Relaxed structures from a DFT study of interstitial Si at the Si core of the basal 30° Shockley partial in SiC (P63mc)

They can include metastable forms and reference structures, such as a clean host or a free molecule. Learned potentials proposed many of the starting structures, and made any amorphous part.

The defect in the dipole's cell (C448Si449), relaxed in r2SCAN:
897
Lattice="19.1785 -20.1684 -0.681 18.2296 20.1684 0.7312 0 0 12.3107" pbc="T T T"
Si 11.867 0.266 0.045
Si 20.784 -2.196 0.124
C 15.387 -0.328 0.081
C 17.285 -17.951 0.208
Si 20.843 -17.333 0.205
C 20.88 -5.356 0.232
Si 19.09 -4.728 0.222
C 19.026 -2.832 0.151
C 24.378 -2.801 0.166
Si 15.479 -2.216 0.187
Si 26.108 -2.06 0.185
C 15.56 -15.425 0.295
C 20.891 -15.443 0.255
Si 19.118 -14.807 0.266
C 19.141 -12.913 0.293
C 24.501 -12.935 0.314
Si 15.587 -12.282 0.327
Si 20.925 -12.293 0.292
C 15.591 -10.399 0.324
C 20.927 -10.402 0.3
Si 17.367 -9.77 0.3
Si 22.709 -9.772 0.32
C 17.356 -7.878 0.278
C 22.695 -7.87 0.31
Si 15.578 -7.259 0.294
Si 20.909 -7.248 0.277
C 15.554 -5.374 0.266
Si 13.776 -4.753 0.308
Si 24.462 -4.712 0.264
C 13.733 -2.861 0.272
Si 10.249 -2.317 0.337
C 13.809 -12.894 0.367
C 10.258 -10.386 0.426
C 26.286 -10.42 0.386
Si 12.036 -9.77 0.375
C 12.032 -7.889 0.354
Si 10.253 -7.283 0.417
Si 26.266 -7.273 0.41
C 10.249 -5.412 0.421
C 26.249 -5.389 0.392
Si 28.072 -9.786 0.457
C 28.068 -7.878 0.486
Si 8.48 -4.784 0.497
C 8.488 -2.906 0.538
C 31.699 -5.356 0.62
Si 29.924 -4.715 0.57
Si 8.67 0.247 0.594
C 3.231 -2.845 0.678
C 30.062 -2.81 0.72
Si 5.006 -2.221 0.658
Si 31.848 -2.186 0.766
C 5.082 -0.328 0.755
Si 3.335 0.312 0.787
C 31.926 -0.285 0.877
Si 35.449 0.328 0.864
C 3.432 2.201 0.881
Si 7.053 2.784 0.942
Si 30.197 0.385 0.958
C 8.85 2.113 0.992
C 30.226 2.272 1.048
Si 33.756 2.856 0.98
C 7.092 4.68 0.999
Si 5.305 5.332 0.967
Si 7.112 7.848 1.042
Si 28.491 2.98 1.146
Si 10.698 5.294 1.124
Si 32.026 5.388 1.077
C 10.692 7.207 1.127
C 28.496 4.835 1.163
Si 26.714 5.428 1.235
C 26.711 7.304 1.228
Si 12.475 7.848 1.212
Si 28.49 7.91 1.171
C 12.47 9.745 1.226
Si 24.928 10.402 1.227
C 24.931 12.282 1.224
C 24.991 2.277 1.307
C 12.498 4.683 1.26
C 23.18 4.763 1.314
Si 16.075 5.352 1.327
Si 21.401 5.38 1.337
C 16.052 7.248 1.286
C 21.383 7.27 1.307
Si 17.828 7.878 1.305
Si 23.154 7.901 1.282
C 17.821 9.767 1.297
C 23.151 9.779 1.266
Si 14.254 10.387 1.269
Si 19.599 10.401 1.295
C 14.265 12.287 1.294
C 19.61 12.293 1.305
Si 12.486 12.914 1.261
Si 17.836 12.915 1.318
Si 23.162 12.91 1.273
C 23.18 14.792 1.306
Si 21.418 15.431 1.346
Si 25.058 0.386 1.419
C 14.338 2.191 1.419
C 19.698 2.222 1.417
Si 12.523 2.787 1.353
Si 17.911 2.842 1.42
Si 23.216 2.879 1.36
C 17.863 4.73 1.355
C 17.868 14.803 1.354
Si 16.101 15.438 1.362
C 16.177 17.334 1.444
Si 17.954 17.965 1.444
C 23.33 -0.288 1.502
Si 19.79 0.327 1.521
C 18.026 19.861 1.515
C 18.045 -0.318 1.564
Si 14.445 0.301 1.595
C 19.942 -17.958 1.732
C 16.376 -2.844 1.725
C 21.7 -2.821 1.681
Si 18.127 -2.207 1.676
Si 23.467 -2.179 1.672
C 12.658 -0.35 1.692
Si 18.179 -17.324 1.753
C 18.222 -15.436 1.801
Si 16.454 -14.798 1.832
Si 21.795 -14.818 1.802
C 21.817 -12.921 1.829
Si 18.253 -12.288 1.836
C 18.256 -10.401 1.838
Si 20.034 -9.771 1.834
C 14.691 -7.878 1.843
C 20.02 -7.875 1.816
Si 18.239 -7.253 1.81
C 18.211 -5.365 1.771
C 23.565 -5.343 1.803
Si 16.43 -4.737 1.786
Si 21.765 -4.721 1.763
C 27.208 -2.726 1.762
Si 12.822 -2.232 1.805
C 16.473 -12.907 1.857
Si 12.926 -12.267 1.915
Si 23.604 -12.304 1.85
C 12.927 -10.392 1.906
C 23.602 -10.411 1.866
Si 14.701 -9.767 1.866
Si 25.386 -9.785 1.919
C 25.37 -7.886 1.93
Si 12.911 -7.263 1.881
Si 23.586 -7.244 1.854
C 12.89 -5.377 1.864
Si 11.111 -4.756 1.943
Si 27.185 -4.67 1.888
Si 9.365 -9.771 1.974
C 9.363 -7.896 1.961
Si 7.591 -7.274 2.023
Si 28.965 -7.229 2.043
C 7.601 -5.4 2.047
C 11.063 -2.831 1.95
C 28.978 -5.316 2.066
Si 5.843 -4.749 2.11
Si 7.669 -2.259 2.12
Si 32.6 -4.722 2.191
C 5.882 -2.856 2.17
Si 2.364 -2.208 2.231
Si 29.075 -2.151 2.186
C 7.831 -0.368 2.198
C 32.684 -2.825 2.295
Si 34.471 -2.197 2.309
C 2.434 -0.313 2.306
Si 0.684 0.321 2.333
Si 6.032 0.286 2.283
Si 27.641 0.551 2.343
C 34.549 -0.3 2.394
Si 32.794 0.34 2.437
C 6.13 2.172 2.45
Si 4.349 2.818 2.436
C 29.289 -0.279 2.476
C 32.862 2.23 2.516
C 4.397 4.709 2.491
Si 9.782 2.725 2.621
Si 31.109 2.879 2.585
C 9.793 4.642 2.628
C 31.135 4.765 2.623
Si 8.003 5.303 2.562
C 8.01 7.212 2.586
C 27.621 2.372 2.702
Si 29.376 5.426 2.696
C 29.379 7.302 2.703
Si 9.794 7.843 2.657
C 9.789 9.747 2.686
Si 25.852 2.932 2.814
C 25.831 4.802 2.791
Si 13.395 5.329 2.801
Si 24.055 5.405 2.838
C 13.377 7.229 2.765
C 24.044 7.288 2.818
Si 15.155 7.867 2.814
Si 20.493 7.888 2.845
Si 25.819 7.909 2.774
C 15.147 9.76 2.814
C 20.488 9.773 2.832
C 25.816 9.781 2.757
Si 11.571 10.389 2.753
Si 16.928 10.395 2.834
Si 22.264 10.405 2.81
C 11.572 12.299 2.783
C 22.272 12.292 2.814
Si 15.161 12.915 2.844
Si 20.501 12.916 2.845
C 11.607 2.136 2.896
C 22.347 2.238 2.915
Si 15.235 2.827 2.946
Si 20.568 2.854 2.941
C 15.19 4.715 2.866
C 20.524 4.742 2.887
Si 18.742 5.365 2.886
C 18.72 7.259 2.85
C 16.939 12.292 2.852
C 15.194 14.807 2.883
C 20.526 14.802 2.88
Si 18.761 15.436 2.904
C 26.044 -0.243 2.955
Si 22.427 0.343 3.022
C 17.031 2.209 2.968
C 18.817 17.33 2.97
C 15.394 -0.332 3.125
C 20.681 -0.307 3.074
Si 17.137 0.314 3.079
C 19.022 -2.833 3.225
C 24.428 -2.789 3.226
Si 20.78 -2.197 3.192
Si 26.224 -2.121 3.231
C 17.283 -17.951 3.284
Si 20.845 -17.332 3.281
C 20.892 -15.443 3.332
Si 19.119 -14.807 3.343
C 15.555 -5.374 3.34
C 20.876 -5.358 3.305
Si 19.088 -4.729 3.297
Si 24.464 -4.698 3.335
C 13.733 -2.866 3.329
Si 15.478 -2.22 3.252
Si 11.789 0.256 3.294
C 15.561 -15.425 3.371
C 13.81 -12.893 3.443
C 19.141 -12.913 3.37
C 24.5 -12.931 3.392
Si 15.588 -12.281 3.403
Si 20.924 -12.293 3.369
C 15.591 -10.399 3.399
C 20.926 -10.403 3.377
Si 17.367 -9.77 3.377
Si 22.707 -9.774 3.396
C 12.032 -7.889 3.432
C 17.356 -7.878 3.354
C 22.689 -7.874 3.383
Si 15.578 -7.259 3.372
Si 20.906 -7.249 3.352
C 26.27 -5.308 3.419
Si 13.776 -4.756 3.381
C 10.257 -10.384 3.504
C 26.289 -10.422 3.461
Si 12.037 -9.769 3.451
Si 28.069 -9.773 3.533
Si 10.253 -7.284 3.485
Si 26.274 -7.226 3.464
C 10.247 -5.414 3.491
C 28.063 -7.857 3.562
Si 8.477 -4.79 3.586
C 8.476 -2.917 3.649
Si 10.228 -2.316 3.598
C 31.674 -5.344 3.698
Si 29.891 -4.692 3.655
C 3.235 -2.844 3.75
Si 5.01 -2.221 3.727
C 29.936 -2.793 3.756
Si 31.761 -2.18 3.82
C 5.092 -0.327 3.799
Si 3.34 0.312 3.844
Si 8.596 0.262 3.844
Si 35.444 0.327 3.939
C 31.876 -0.284 3.961
Si 30.114 0.359 4.031
C 3.435 2.201 3.956
Si 7.039 2.8 4.027
Si 5.302 5.338 4.046
C 8.815 2.137 4.088
C 30.213 2.25 4.121
Si 33.754 2.856 4.054
C 7.084 4.69 4.078
Si 7.114 7.848 4.119
C 10.218 -0.507 4.16
Si 28.477 2.931 4.23
C 28.489 4.807 4.244
Si 10.701 5.295 4.199
Si 32.027 5.388 4.152
C 10.692 7.208 4.204
Si 28.489 7.913 4.249
C 12.503 4.688 4.331
Si 26.716 5.426 4.312
C 26.712 7.303 4.305
Si 12.473 7.853 4.288
C 12.466 9.755 4.301
C 23.151 9.78 4.343
Si 14.249 10.393 4.347
Si 24.928 10.403 4.304
C 24.932 12.284 4.3
Si 12.472 12.927 4.34
Si 23.163 12.91 4.348
C 24.991 2.275 4.369
Si 12.536 2.797 4.425
Si 23.216 2.876 4.43
C 17.861 4.729 4.433
C 23.18 4.762 4.39
Si 16.073 5.351 4.405
Si 21.401 5.38 4.413
C 16.052 7.248 4.364
C 21.384 7.27 4.385
Si 17.827 7.879 4.383
Si 23.154 7.902 4.358
C 17.82 9.768 4.375
Si 19.598 10.402 4.373
C 14.255 12.295 4.371
C 19.608 12.294 4.384
Si 17.833 12.917 4.396
C 17.863 14.806 4.433
C 23.181 14.793 4.379
Si 16.093 15.44 4.44
Si 21.419 15.432 4.421
Si 25.096 0.384 4.458
C 14.355 2.193 4.491
C 19.694 2.22 4.494
Si 17.907 2.84 4.498
C 16.158 17.335 4.515
Si 17.944 17.966 4.519
C 18.025 -0.317 4.643
C 23.342 -0.284 4.554
Si 19.777 0.325 4.595
C 18.022 19.861 4.592
C 21.69 -2.822 4.737
Si 18.119 -2.207 4.75
Si 23.453 -2.177 4.71
C 12.844 -0.366 4.748
Si 14.531 0.3 4.657
C 19.944 -17.958 4.808
Si 18.18 -17.325 4.829
C 18.209 -5.364 4.848
Si 21.763 -4.722 4.83
C 16.365 -2.841 4.803
C 18.222 -15.436 4.878
Si 16.454 -14.798 4.908
Si 21.792 -14.814 4.88
C 16.472 -12.906 4.935
C 21.815 -12.919 4.907
Si 18.252 -12.288 4.914
Si 23.604 -12.304 4.929
C 18.256 -10.401 4.915
C 23.602 -10.411 4.942
Si 14.706 -9.773 4.943
Si 20.034 -9.771 4.912
C 14.702 -7.89 4.921
C 20.019 -7.875 4.893
Si 18.238 -7.253 4.887
Si 23.585 -7.246 4.92
C 12.924 -5.417 4.942
C 23.557 -5.35 4.865
Si 16.425 -4.736 4.864
C 27.169 -2.728 4.853
Si 12.868 -2.259 4.879
Si 12.926 -12.267 4.991
C 12.928 -10.39 4.983
Si 25.386 -9.782 4.982
C 9.366 -7.888 5.04
C 25.369 -7.883 4.976
Si 12.928 -7.283 4.959
Si 11.152 -4.836 5.017
Si 27.165 -4.671 4.976
C 11.164 -3.008 5.02
Si 9.367 -9.767 5.052
Si 7.59 -7.276 5.102
Si 28.958 -7.219 5.127
C 7.593 -5.404 5.128
C 28.963 -5.308 5.153
Si 5.833 -4.755 5.188
C 5.85 -2.87 5.25
Si 7.606 -2.251 5.202
Si 32.581 -4.717 5.267
C 32.642 -2.82 5.349
Si 2.371 -2.208 5.305
Si 29.003 -2.137 5.291
C 7.619 -0.358 5.299
Si 34.449 -2.196 5.373
C 2.452 -0.313 5.38
Si 0.692 0.32 5.407
Si 5.935 0.303 5.374
C 29.175 -0.25 5.545
C 34.544 -0.3 5.462
Si 32.792 0.34 5.495
C 6.106 2.187 5.53
Si 4.339 2.83 5.516
C 32.86 2.231 5.587
Si 31.108 2.882 5.646
C 4.391 4.717 5.57
Si 8.005 5.304 5.639
Si 9.801 2.739 5.689
C 9.799 4.649 5.704
C 31.135 4.767 5.693
C 8.011 7.213 5.664
Si 9.794 7.846 5.733
C 27.589 2.374 5.78
Si 29.376 5.428 5.762
C 13.374 7.231 5.843
C 29.379 7.303 5.776
C 9.787 9.752 5.761
C 25.817 9.784 5.835
Si 11.568 10.396 5.831
C 10.245 -0.516 5.899
Si 25.835 2.946 5.878
C 15.188 4.715 5.947
C 25.824 4.811 5.866
Si 13.392 5.327 5.881
Si 24.05 5.41 5.913
C 18.721 7.259 5.927
C 24.043 7.291 5.895
Si 15.153 7.868 5.892
Si 20.493 7.889 5.922
Si 25.819 7.91 5.85
C 15.144 9.762 5.891
C 20.488 9.774 5.909
Si 16.926 10.397 5.912
Si 22.264 10.406 5.888
C 11.566 12.307 5.863
C 16.934 12.294 5.929
C 22.273 12.294 5.891
Si 15.154 12.92 5.921
Si 20.501 12.917 5.922
C 25.921 -0.256 6.005
C 11.638 2.154 5.955
C 22.347 2.239 5.988
Si 15.231 2.826 6.027
Si 20.568 2.854 6.016
C 20.524 4.742 5.964
Si 18.742 5.365 5.963
C 15.181 14.813 5.96
C 20.528 14.803 5.956
Si 18.762 15.438 5.979
C 18.82 17.332 6.041
C 20.682 -0.309 6.142
Si 22.427 0.343 6.078
Si 27.587 0.549 6.142
C 17.03 2.209 6.051
Si 26.095 -2.132 6.242
C 15.387 -0.328 6.237
Si 11.867 0.266 6.2
Si 17.134 0.315 6.177
C 19.021 -2.834 6.297
C 24.34 -2.81 6.265
Si 15.48 -2.217 6.342
Si 20.776 -2.199 6.256
C 17.282 -17.95 6.359
Si 20.843 -17.332 6.36
C 15.559 -15.425 6.446
C 20.891 -15.443 6.41
Si 19.118 -14.807 6.421
C 19.141 -12.913 6.448
Si 20.924 -12.293 6.447
C 17.357 -7.878 6.434
Si 20.908 -7.249 6.427
C 15.555 -5.374 6.422
C 20.879 -5.358 6.38
Si 19.089 -4.73 6.372
Si 24.447 -4.716 6.4
C 13.734 -2.861 6.428
C 13.809 -12.893 6.52
C 24.501 -12.935 6.47
Si 15.587 -12.282 6.482
C 15.591 -10.399 6.48
C 20.927 -10.402 6.454
C 26.286 -10.419 6.534
Si 12.036 -9.77 6.53
Si 17.367 -9.77 6.455
Si 22.708 -9.773 6.473
C 12.032 -7.889 6.51
C 22.693 -7.872 6.459
Si 15.578 -7.259 6.45
Si 26.261 -7.257 6.52
C 26.234 -5.382 6.461
Si 13.776 -4.754 6.464
Si 10.249 -2.317 6.493
C 10.258 -10.386 6.582
Si 28.069 -9.775 6.61
C 28.057 -7.865 6.638
Si 10.253 -7.283 6.572
C 10.249 -5.412 6.577
Si 8.48 -4.784 6.653
Si 29.87 -4.677 6.747
C 8.488 -2.906 6.694
Si 8.67 0.247 6.75
C 31.664 -5.334 6.782
C 3.232 -2.845 6.832
Si 5.007 -2.221 6.813
C 29.913 -2.77 6.869
Si 31.769 -2.178 6.895
C 5.082 -0.328 6.91
Si 3.335 0.312 6.942
C 31.903 -0.281 7.022
Si 35.442 0.328 7.01
C 3.432 2.202 7.036
Si 30.172 0.383 7.086
C 8.85 2.113 7.147
Si 7.054 2.785 7.098
Si 33.752 2.856 7.127
Si 5.305 5.333 7.123
C 30.216 2.273 7.182
C 7.092 4.68 7.154
Si 32.025 5.388 7.226
Si 7.113 7.85 7.195
Si 28.484 2.979 7.296
C 28.493 4.834 7.317
Si 10.699 5.295 7.279
C 10.691 7.209 7.281
Si 28.489 7.91 7.326
C 24.978 2.297 7.438
C 12.497 4.683 7.414
Si 26.712 5.429 7.388
C 16.053 7.248 7.44
C 26.71 7.304 7.383
Si 12.472 7.855 7.365
Si 23.154 7.902 7.437
C 12.464 9.757 7.378
C 23.151 9.78 7.421
Si 14.248 10.395 7.424
Si 19.599 10.402 7.45
Si 24.928 10.402 7.382
C 14.251 12.298 7.45
C 24.931 12.282 7.379
Si 12.467 12.935 7.421
Si 23.162 12.91 7.428
Si 25.015 0.42 7.515
Si 12.523 2.787 7.508
Si 23.206 2.887 7.507
C 17.863 4.729 7.51
C 23.175 4.768 7.468
Si 16.075 5.353 7.482
Si 21.398 5.382 7.491
C 21.382 7.272 7.463
Si 17.828 7.879 7.46
C 17.82 9.768 7.451
C 19.608 12.294 7.46
Si 17.833 12.917 7.472
C 17.864 14.806 7.507
C 23.18 14.792 7.461
Si 16.094 15.441 7.511
Si 21.418 15.432 7.5
C 23.305 -0.289 7.64
C 14.338 2.191 7.575
C 19.699 2.22 7.572
Si 17.912 2.841 7.575
C 16.163 17.337 7.573
Si 17.946 17.966 7.586
C 18.046 -0.319 7.719
Si 19.791 0.325 7.673
C 18.021 19.862 7.664
C 26.743 -2.925 7.794
C 21.664 -2.827 7.819
Si 18.131 -2.208 7.829
Si 23.406 -2.185 7.768
C 12.659 -0.35 7.848
Si 14.446 0.301 7.751
C 19.94 -17.958 7.885
Si 18.177 -17.324 7.905
C 18.215 -5.364 7.926
Si 16.432 -4.737 7.942
Si 21.758 -4.725 7.912
C 16.379 -2.845 7.881
C 18.221 -15.436 7.955
Si 16.452 -14.799 7.985
Si 21.794 -14.818 7.957
C 16.472 -12.907 8.012
C 21.816 -12.922 7.985
Si 18.253 -12.288 7.991
Si 23.603 -12.305 8.005
C 18.257 -10.4 7.993
C 23.6 -10.412 8.02
Si 14.701 -9.767 8.021
Si 20.035 -9.77 7.99
C 14.692 -7.878 7.999
C 20.023 -7.873 7.972
Si 12.911 -7.263 8.037
Si 18.242 -7.252 7.965
Si 23.586 -7.247 8.001
C 12.891 -5.377 8.02
C 23.56 -5.345 7.952
Si 27.075 -4.723 8.032
Si 12.823 -2.232 7.96
Si 12.926 -12.268 8.069
C 12.927 -10.392 8.061
Si 9.365 -9.771 8.129
Si 25.383 -9.788 8.06
C 9.363 -7.896 8.117
C 25.367 -7.892 8.054
Si 11.112 -4.756 8.098
C 11.064 -2.831 8.106
Si 7.591 -7.274 8.178
Si 28.951 -7.215 8.201
C 7.6 -5.4 8.202
C 28.934 -5.296 8.229
Si 5.843 -4.749 8.265
Si 32.6 -4.717 8.34
C 5.882 -2.856 8.325
Si 7.668 -2.259 8.276
C 32.697 -2.816 8.409
Si 2.362 -2.208 8.382
Si 34.479 -2.195 8.438
C 7.831 -0.368 8.353
Si 6.031 0.286 8.438
C 2.432 -0.313 8.458
C 34.552 -0.298 8.54
Si 0.682 0.321 8.484
Si 27.651 0.541 8.496
Si 29.305 -2.059 8.55
Si 32.798 0.346 8.58
C 6.13 2.173 8.605
Si 4.349 2.818 8.591
C 4.396 4.709 8.647
C 29.353 -0.199 8.663
C 32.861 2.235 8.662
Si 31.109 2.887 8.725
Si 8.002 5.304 8.717
C 8.009 7.214 8.741
Si 9.782 2.726 8.776
C 9.793 4.643 8.782
C 31.134 4.769 8.771
Si 29.375 5.427 8.848
Si 9.793 7.844 8.81
C 9.787 9.747 8.837
C 27.62 2.367 8.857
C 25.828 4.799 8.944
C 13.377 7.23 8.916
C 29.378 7.303 8.857
Si 25.819 7.908 8.929
C 25.816 9.781 8.913
Si 11.567 10.394 8.908
C 11.563 12.307 8.942
C 27.649 -2.597 8.971
C 25.965 -0.146 9.042
Si 25.849 2.927 8.961
C 15.19 4.715 9.021
C 20.524 4.741 9.042
Si 13.395 5.329 8.954
Si 18.742 5.365 9.042
Si 24.053 5.404 8.992
C 18.721 7.258 9.005
C 24.044 7.288 8.973
Si 15.155 7.868 8.967
Si 20.493 7.889 9
C 15.147 9.76 8.966
C 20.487 9.774 8.987
Si 16.928 10.396 8.988
Si 22.264 10.405 8.965
C 16.939 12.292 9.005
C 22.272 12.292 8.969
Si 15.16 12.917 8.997
Si 20.501 12.916 8.999
C 15.194 14.809 9.035
C 20.526 14.802 9.033
Si 25.879 -1.966 9.078
C 11.607 2.136 9.051
C 17.033 2.209 9.124
C 22.35 2.239 9.07
Si 15.236 2.826 9.102
Si 20.569 2.854 9.097
Si 18.76 15.437 9.055
C 18.813 17.331 9.115
C 20.681 -0.308 9.231
Si 17.14 0.313 9.235
Si 22.424 0.343 9.176
C 15.396 -0.332 9.281
C 17.283 -17.951 9.437
Si 20.843 -17.333 9.436
C 19.024 -2.833 9.384
C 24.283 -2.8 9.392
Si 15.481 -2.22 9.408
Si 20.78 -2.197 9.352
Si 11.789 0.256 9.449
C 15.56 -15.425 9.525
C 20.891 -15.444 9.487
Si 19.118 -14.808 9.498
C 19.141 -12.913 9.526
C 24.498 -12.932 9.547
Si 20.925 -12.293 9.525
C 20.927 -10.402 9.532
Si 17.367 -9.77 9.532
C 17.357 -7.878 9.51
C 22.696 -7.87 9.541
Si 15.579 -7.259 9.527
Si 20.91 -7.248 9.509
C 15.556 -5.374 9.496
C 20.881 -5.355 9.465
Si 13.778 -4.756 9.536
Si 19.09 -4.728 9.454
Si 24.449 -4.718 9.494
C 13.735 -2.865 9.485
C 13.809 -12.894 9.598
Si 15.588 -12.282 9.558
C 15.592 -10.399 9.554
C 26.284 -10.419 9.615
Si 12.036 -9.77 9.606
Si 22.709 -9.773 9.552
C 12.032 -7.889 9.587
Si 10.253 -7.284 9.64
Si 26.256 -7.279 9.607
C 10.247 -5.415 9.647
C 26.226 -5.403 9.572
C 10.257 -10.385 9.66
Si 28.07 -9.784 9.685
C 28.062 -7.877 9.716
Si 8.477 -4.79 9.742
Si 29.919 -4.69 9.813
C 8.475 -2.917 9.804
Si 10.228 -2.315 9.753
C 31.696 -5.355 9.853
C 3.231 -2.844 9.903
Si 5.007 -2.221 9.882
C 30.204 -2.788 9.984
Si 31.919 -2.172 10.001
C 5.09 -0.327 9.953
Si 3.339 0.312 9.998
Si 8.595 0.262 9.999
C 31.929 -0.27 10.126
Si 35.448 0.327 10.091
C 3.434 2.201 10.111
Si 30.181 0.419 10.198
C 8.815 2.137 10.243
Si 7.039 2.8 10.182
Si 33.754 2.857 10.207
C 7.084 4.691 10.233
Si 5.301 5.337 10.201
C 10.218 -0.507 10.315
C 30.233 2.287 10.278
Si 32.026 5.387 10.306
Si 7.111 7.849 10.274
Si 28.483 2.935 10.381
C 28.49 4.81 10.397
Si 10.7 5.294 10.353
C 10.692 7.207 10.357
Si 12.475 7.849 10.439
Si 28.488 7.912 10.404
C 24.994 2.282 10.53
C 12.503 4.688 10.485
C 23.18 4.762 10.546
Si 26.715 5.421 10.467
C 16.052 7.247 10.518
C 21.384 7.27 10.54
C 26.711 7.3 10.461
Si 17.827 7.878 10.538
Si 23.154 7.901 10.514
C 12.47 9.747 10.45
C 17.82 9.766 10.529
C 23.151 9.779 10.498
Si 14.253 10.388 10.5
Si 19.599 10.401 10.528
Si 24.928 10.403 10.459
C 14.264 12.288 10.524
C 19.61 12.293 10.538
C 24.932 12.284 10.456
Si 12.484 12.919 10.495
Si 17.835 12.915 10.55
Si 23.162 12.91 10.503
C 23.18 14.793 10.534
Si 25.081 0.4 10.626
C 14.355 2.193 10.646
Si 12.536 2.797 10.58
Si 23.217 2.878 10.589
C 17.862 4.728 10.588
Si 16.074 5.351 10.56
Si 21.402 5.38 10.569
C 17.867 14.805 10.586
Si 16.099 15.44 10.59
Si 21.418 15.432 10.576
C 23.339 -0.278 10.722
C 19.698 2.22 10.652
Si 17.91 2.839 10.654
C 16.166 17.337 10.658
Si 17.948 17.965 10.667
C 18.025 19.861 10.745
Si 27.37 -2.802 10.805
C 18.029 -0.317 10.801
Si 14.532 0.3 10.813
Si 19.783 0.325 10.757
C 21.682 -2.819 10.917
Si 18.124 -2.206 10.911
Si 23.433 -2.165 10.912
C 12.844 -0.365 10.903
C 19.943 -17.959 10.964
Si 18.179 -17.326 10.985
C 18.221 -15.436 11.034
Si 21.791 -14.814 11.036
Si 18.24 -7.252 11.043
C 18.211 -5.363 11.005
C 23.56 -5.341 11.039
Si 16.427 -4.736 11.021
Si 21.762 -4.719 10.998
C 16.368 -2.841 10.96
Si 12.868 -2.259 11.034
Si 16.452 -14.799 11.064
C 16.472 -12.907 11.09
C 21.815 -12.919 11.063
Si 12.926 -12.268 11.147
Si 18.252 -12.288 11.069
Si 23.603 -12.304 11.084
C 12.928 -10.391 11.139
C 18.257 -10.4 11.071
C 23.602 -10.41 11.1
Si 14.706 -9.773 11.099
Si 20.035 -9.77 11.068
Si 25.386 -9.785 11.147
C 14.702 -7.891 11.076
C 20.022 -7.873 11.05
Si 12.928 -7.283 11.114
Si 23.587 -7.244 11.086
C 12.924 -5.417 11.097
Si 9.366 -9.767 11.208
C 9.366 -7.888 11.195
C 25.372 -7.883 11.154
Si 27.195 -4.95 11.163
Si 11.152 -4.836 11.172
C 11.164 -3.008 11.175
Si 7.59 -7.276 11.257
Si 28.998 -7.28 11.277
C 7.592 -5.404 11.283
C 29.034 -5.405 11.307
Si 5.833 -4.755 11.343
Si 32.614 -4.723 11.42
C 5.848 -2.87 11.405
Si 7.605 -2.251 11.357
C 32.738 -2.826 11.536
Si 2.369 -2.208 11.461
Si 34.501 -2.197 11.545
Si 29.355 -2.057 11.508
C 7.618 -0.358 11.454
C 2.452 -0.313 11.536
Si 5.934 0.302 11.529
C 34.568 -0.299 11.625
Si 0.692 0.319 11.564
C 29.267 -0.19 11.722
Si 32.82 0.348 11.663
C 6.105 2.187 11.685
C 32.869 2.236 11.749
Si 4.338 2.829 11.671
C 4.39 4.717 11.725
Si 9.801 2.739 11.844
Si 31.118 2.89 11.813
Si 8.004 5.305 11.794
C 8.009 7.213 11.819
C 27.605 2.375 11.934
C 9.798 4.65 11.859
C 31.138 4.771 11.854
Si 29.377 5.428 11.918
C 29.379 7.303 11.932
Si 9.795 7.841 11.888
C 9.791 9.744 11.917
Si 25.843 2.935 12.046
C 25.826 4.803 12.026
Si 13.392 5.326 12.036
C 13.375 7.228 11.997
Si 15.154 7.865 12.046
Si 25.819 7.909 12.006
C 15.147 9.757 12.045
C 25.817 9.783 11.99
Si 11.582 10.373 11.985
Si 22.264 10.405 12.043
C 11.597 12.267 12.017
C 22.273 12.293 12.047
C 10.245 -0.515 12.054
C 11.638 2.154 12.11
C 22.353 2.24 12.15
C 15.188 4.714 12.102
C 20.525 4.741 12.12
Si 18.743 5.365 12.119
Si 24.053 5.406 12.071
C 18.721 7.258 12.083
C 24.043 7.289 12.05
Si 20.493 7.888 12.078
C 20.488 9.773 12.064
Si 16.929 10.394 12.067
C 16.942 12.289 12.084
Si 15.164 12.912 12.075
Si 20.502 12.916 12.078
C 15.203 14.803 12.115
C 20.528 14.803 12.112
Si 18.763 15.437 12.135
C 25.933 -0.219 12.175
C 17.03 2.209 12.206
Si 15.232 2.825 12.182
Si 20.571 2.854 12.175
C 18.817 17.332 12.198
C 20.691 -0.306 12.307
Si 17.135 0.315 12.333
Si 22.438 0.347 12.253
Si 27.619 0.554 12.298
